Relaxed structures from a DFT study of one Cs atom on free-standing monolayer 1T-PtS2 with one S vacancy in the upper face

They can include metastable forms and reference structures, such as a clean host or a free molecule. Learned potentials proposed many of the starting structures, and made any amorphous part.

A slab (CsPt16S31, net moment 1 μB), relaxed in r2SCAN+rVV10:
48
Lattice="14.0943 0 0 -7.0471 12.206 0 0 0 16" pbc="T T F"
S -0.001 1.994 5.803
S 3.648 2.11 5.797
S 10.434 2.115 5.791
S -0.001 8.126 5.848
S -5.289 11.179 5.796
S -1.76 11.198 5.849
S 1.758 11.198 5.849
S 5.289 11.181 5.797
S 7.044 2.046 5.892
S -1.772 5.068 5.858
S 1.769 5.068 5.86
S 5.284 5.097 5.905
S 8.804 5.097 5.904
S -3.535 8.126 5.86
S 3.533 8.127 5.861
S 7.045 8.101 5.872
Pt 1.721 0.958 7.009
Pt 12.372 0.96 7.009
Pt 7.048 10.223 7.008
Pt 5.283 1.023 7.115
Pt 8.807 1.024 7.113
Pt -0.002 4.036 7.072
Pt 3.519 4.053 7.129
Pt 7.045 4.075 7.146
Pt 10.57 4.055 7.126
Pt -1.764 7.109 7.099
Pt 1.762 7.109 7.1
Pt 5.292 7.14 7.141
Pt 8.799 7.139 7.139
Pt -3.527 10.174 7.072
Pt -0.001 10.169 7.093
Pt 3.525 10.175 7.072
S 10.628 0 8.305
S 1.732 2.969 8.307
S 12.356 2.97 8.304
S -0.002 6.082 8.339
S -5.31 9.232 8.338
S -1.763 9.152 8.339
S 1.762 9.153 8.339
S 5.309 9.233 8.338
S -3.583 12.203 8.308
S 5.281 3.044 8.385
S 8.809 3.045 8.383
S -3.516 6.107 8.374
S 3.513 6.107 8.376
S 7.046 6.117 8.4
S -0.001 12.186 8.368
Cs -0.017 0.152 10.209

A slab (CsPt16S31, net moment 1 μB), relaxed in r2SCAN+rVV10:
48
Lattice="14.0943 0 0 -7.0471 12.206 0 0 0 16" pbc="T T F"
Cs -7.01 12.182 5.407
S 3.643 2.102 7.999
S 7.049 7.997 7.997
S -0.011 2.034 8.098
S 7.057 2.037 8.084
S 10.536 2.054 8.081
S -1.773 5.087 8.08
S 1.762 5.087 8.066
S 5.298 5.078 8.071
S 8.812 5.075 8.083
S -3.536 8.143 8.078
S -0.01 8.144 8.068
S 3.522 8.137 8.066
S -5.311 11.204 8.107
S -1.773 11.197 8.079
S 1.756 11.198 8.08
S 5.281 11.2 8.098
Pt 1.724 1.025 9.288
Pt 5.271 1.022 9.327
Pt 8.822 1.015 9.344
Pt 12.342 1.012 9.291
Pt 0 4.077 9.319
Pt 3.527 4.068 9.313
Pt 7.05 4.067 9.335
Pt 10.579 4.058 9.343
Pt -1.771 7.126 9.323
Pt 1.757 7.123 9.314
Pt 5.287 7.117 9.312
Pt 8.798 7.13 9.326
Pt -3.538 10.18 9.323
Pt -0.01 10.177 9.323
Pt 3.516 10.168 9.319
Pt 7.023 10.201 9.289
S 3.472 0.023 10.55
S 1.753 3.025 10.545
S 5.305 9.175 10.544
S 8.763 9.186 10.549
S 7.041 0.001 10.578
S -1.733 3.02 10.578
S 8.812 3.05 10.593
S 5.279 3.056 10.573
S -3.527 6.108 10.578
S -0.002 6.107 10.563
S 3.516 6.108 10.567
S 7.04 6.106 10.572
S -1.775 9.162 10.566
S 1.758 9.155 10.563
S 3.566 12.197 10.578

A slab (CsPt16S31, net moment 1 μB), relaxed in r2SCAN+rVV10:
48
Lattice="14.0943 0 0 -7.0471 12.206 0 0 0 16" pbc="T T F"
Cs 1.713 2.925 5.409
S 3.679 2.115 7.995
S 10.459 2.099 8.019
S -0.025 1.974 8.102
S 7.057 2.055 8.079
S -1.768 5.069 8.065
S 1.765 5.084 8.076
S 5.298 5.103 8.082
S 8.8 5.097 8.084
S -3.534 8.135 8.064
S 0 8.135 8.057
S 3.53 8.138 8.073
S 7.044 8.125 8.087
S -5.308 11.196 8.063
S -1.758 11.2 8.059
S 1.761 11.2 8.068
S 5.289 11.193 8.077
Pt 1.737 0.976 9.281
Pt 5.296 1.021 9.318
Pt 8.809 1.024 9.326
Pt 12.333 0.972 9.293
Pt -0.005 4.043 9.309
Pt 3.526 4.063 9.324
Pt 7.05 4.08 9.339
Pt 10.573 4.058 9.329
Pt -1.765 7.116 9.305
Pt 1.759 7.124 9.315
Pt 5.292 7.145 9.34
Pt 8.801 7.146 9.336
Pt -3.527 10.181 9.295
Pt -0.002 10.173 9.308
Pt 3.521 10.177 9.313
Pt 7.04 10.203 9.273
S 3.488 0.007 10.53
S 1.754 2.997 10.539
S 12.343 3.006 10.548
S -1.767 9.152 10.548
S 10.595 -0.001 10.553
S 5.283 3.056 10.576
S 8.81 3.056 10.58
S -3.52 6.111 10.567
S -0.006 6.089 10.553
S 3.519 6.104 10.574
S 7.048 6.12 10.591
S 1.752 9.147 10.557
S -5.297 9.213 10.56
S 5.297 9.208 10.57
S -0.007 12.195 10.572

A slab (CsPt16S31, net moment 1 μB), relaxed in r2SCAN+rVV10:
48
Lattice="14.0943 0 0 -7.0471 12.206 0 0 0 16" pbc="T T F"
Cs 0.112 1.118 5.595
S -0.761 4.189 6.818
S -2.346 5.298 7.339
S 0.019 8.068 7.602
S 10.597 1.998 7.702
S 1.99 4.91 7.728
S 3.57 8.062 7.724
S -3.61 8.192 7.7
S 1.787 11.146 7.685
S -1.773 11.174 7.735
S 5.34 11.184 7.737
S 7.065 2 7.818
S 8.718 5.06 7.772
S 7.036 8.087 7.772
S -5.324 11.291 7.842
S 3.572 2.019 7.856
S 5.345 5.009 7.854
Pt -1.806 7.073 8.806
Pt 12.449 0.967 8.947
Pt 0.25 3.749 8.857
Pt 10.568 4.035 8.921
Pt 1.773 7.005 8.885
Pt 0.019 10.102 8.907
Pt 3.547 10.122 8.936
Pt 8.871 0.95 8.983
Pt 5.306 7.095 9.04
Pt 8.786 7.125 9.01
Pt -3.536 10.18 8.999
Pt 7.048 10.196 8.968
Pt 5.303 0.956 9.06
Pt 1.69 1.067 9.103
Pt 3.61 3.993 9.144
Pt 7.086 4.01 9.107
S -1.631 2.996 10.042
S -0.065 5.939 9.952
S 1.759 9.057 10.133
S -3.506 6.08 10.163
S -1.723 9.059 10.152
S 5.301 9.17 10.23
S 0.059 12.102 10.219
S 3.571 12.124 10.198
S 8.907 2.958 10.284
S 3.518 6.087 10.267
S 7.072 6.084 10.315
S -5.303 9.184 10.253
S -3.528 12.162 10.299
S 5.371 2.944 10.399
S 1.815 2.98 10.405

A slab (CsPt16S31, net moment 1 μB), relaxed in r2SCAN+rVV10:
48
Lattice="14.0943 0 0 -7.0471 12.206 0 0 0 16" pbc="T T F"
Cs 12.241 1.071 5.373
S 0.099 2.12 7.839
S 3.582 2.051 7.808
S 1.803 5.064 7.762
S 5.342 5.054 7.826
S -3.54 8.138 7.819
S -0.004 8.14 7.802
S 3.564 8.113 7.763
S 7.062 8.078 7.809
S 5.261 11.065 7.844
S -5.333 11.216 7.806
S -1.771 11.203 7.819
S 7.124 2.03 7.927
S 8.851 5.021 7.927
S -1.787 5.074 7.907
S 1.76 11.217 7.908
S 10.804 1.9 8.452
Pt 1.776 1.043 8.991
Pt 1.778 7.111 9.016
Pt 7.031 10.147 8.992
Pt -3.552 10.188 9.046
Pt 5.275 1.012 9.096
Pt 0.042 4.117 9.093
Pt 3.543 4.052 9.058
Pt -1.765 7.145 9.081
Pt 5.31 7.112 9.058
Pt 8.809 7.132 9.097
Pt 3.502 10.112 9.094
Pt -0.024 10.162 9.081
Pt 7.065 4.058 9.159
Pt 8.787 0.965 9.277
Pt 10.605 4.114 9.277
S 3.464 0.004 10.291
Pt 11.829 1.308 10.347
S 1.781 3.041 10.303
S 3.529 6.1 10.276
S 0.033 6.16 10.316
S 1.728 9.097 10.316
S 5.304 9.143 10.304
S -1.791 9.171 10.307
S 8.776 9.204 10.291
S 5.274 3.043 10.362
S 7.049 6.117 10.362
S -3.526 6.201 10.381
S -0.086 12.159 10.382
S 8.789 3.063 10.509
S -1.592 3.426 10.626
S 3.283 11.872 10.627

A slab (CsPt16S31, net moment 1 μB), relaxed in r2SCAN+rVV10:
48
Lattice="14.0943 0 0 -7.0471 12.206 0 0 0 16" pbc="T T F"
Cs 12.287 1.024 5.395
S 10.406 2.127 7.989
S 7.047 8.027 8.037
S 0.021 2.012 8.101
S 3.549 2.046 8.1
S 7.026 2.041 8.093
S -1.764 5.076 8.066
S 1.773 5.077 8.085
S 5.28 5.077 8.098
S 8.787 5.088 8.084
S -3.527 8.132 8.069
S 0.011 8.138 8.065
S 3.541 8.139 8.083
S -5.287 11.196 8.081
S -1.757 11.199 8.078
S 1.777 11.199 8.073
S 5.331 11.198 8.105
Pt 1.756 0.99 9.294
Pt 8.811 1.02 9.329
Pt 12.376 1.01 9.299
Pt -0.001 4.063 9.319
Pt 7.039 4.069 9.349
Pt 10.563 4.073 9.32
Pt -1.756 7.119 9.312
Pt 1.77 7.121 9.323
Pt 5.296 7.133 9.344
Pt 8.807 7.122 9.332
Pt -3.519 10.167 9.314
Pt 0.009 10.172 9.317
Pt 3.543 10.181 9.319
Pt 7.084 10.199 9.291
Pt 5.27 1.012 9.352
Pt 3.511 4.051 9.355
S 10.619 0.022 10.545
S 12.337 3.017 10.544
S 1.728 3.012 10.586
S 5.279 3.046 10.605
S 8.81 3.054 10.583
S -3.509 6.101 10.574
S 0.002 6.098 10.561
S 3.521 6.105 10.585
S 7.051 6.107 10.592
S -1.75 9.148 10.557
S -5.295 9.183 10.556
S 1.778 9.161 10.561
S 5.326 9.193 10.561
S -3.567 12.186 10.579
S 0.01 12.199 10.579
